Relaxed structures: P4/nmm BiOCl(001) on P4/nmm NdSF(001)

1 cell of BiOCl(001) on 1 of NdSF(001), with [010] along [100]; the film is strained by +1.0% and +1.0% in the plane and −1.1% along its normal. The learned potential PET-MAD placed the film on the substrate, for up to three pairs of terminations. DFT then relaxed up to 6 Å on each side of the interface, with the rest of the substrate held and the rest of the film rigid, and the same atoms of each slab alone.

The interface (6 Bi, 6 Cl, 6 F, 6 Nd, 6 O and 6 S atoms), relaxed in r2SCAN+rVV10:
36
Lattice="3.932 0 0 0 3.932 0 0 0 56" pbc="T T F"
S 1.971 3.931 7.527
Nd 0.006 1.96 8.481
F 1.969 1.962 10.138
F 0.007 3.928 10.14
Nd 1.966 3.93 11.779
S 0 1.966 12.677
S 1.966 0 14.729
Nd 0 1.966 15.58
F 0 0 17.152
F 1.966 1.966 17.152
Nd 1.966 0 18.724
S 0 1.966 19.575
S 1.966 0 21.627
Nd 0 1.966 22.486
F 0 0 24.051
F 1.966 1.966 24.051
Nd 1.967 0 25.631
S 0.001 1.966 26.521
Cl 1.967 0.001 28.584
Bi 0.001 1.967 29.862
O 0.001 0.001 31.099
O 1.967 1.966 31.099
Bi 1.967 0 32.341
Cl 0.001 1.966 33.651
Cl 1.967 0 35.802
Bi 0.001 1.966 37.118
O 0.001 0 38.362
O 1.967 1.966 38.362
Bi 1.967 0 39.606
Cl 0.001 1.966 40.922
Cl 1.967 0 43.073
Bi 3.929 1.972 44.395
O 3.931 0.004 45.629
O 1.964 1.971 45.63
Bi 1.959 3.932 46.868
Cl 0.001 1.972 48.225

The strained slab of P4/nmm BiOCl(001) alone (6 Bi, 6 Cl and 6 O atoms), relaxed in r2SCAN+rVV10:
18
Lattice="3.932 0 0 0 3.932 0 0 0 33.6" pbc="T T F"
Cl 1.966 0.008 6.936
Bi 3.929 1.969 8.295
O 0 0.006 9.534
O 1.966 1.971 9.532
Bi 1.966 0.008 10.767
Cl 0.002 1.969 12.09
Cl 1.968 0.002 14.241
Bi 0.002 1.969 15.557
O 0.002 0.002 16.801
O 1.968 1.969 16.801
Bi 1.968 0.002 18.046
Cl 0.002 1.969 19.362
Cl 1.968 0.002 21.513
Bi 3.93 1.974 22.834
O 0 0.006 24.068
O 1.965 1.973 24.069
Bi 1.961 0.002 25.307
Cl 0.002 1.974 26.664
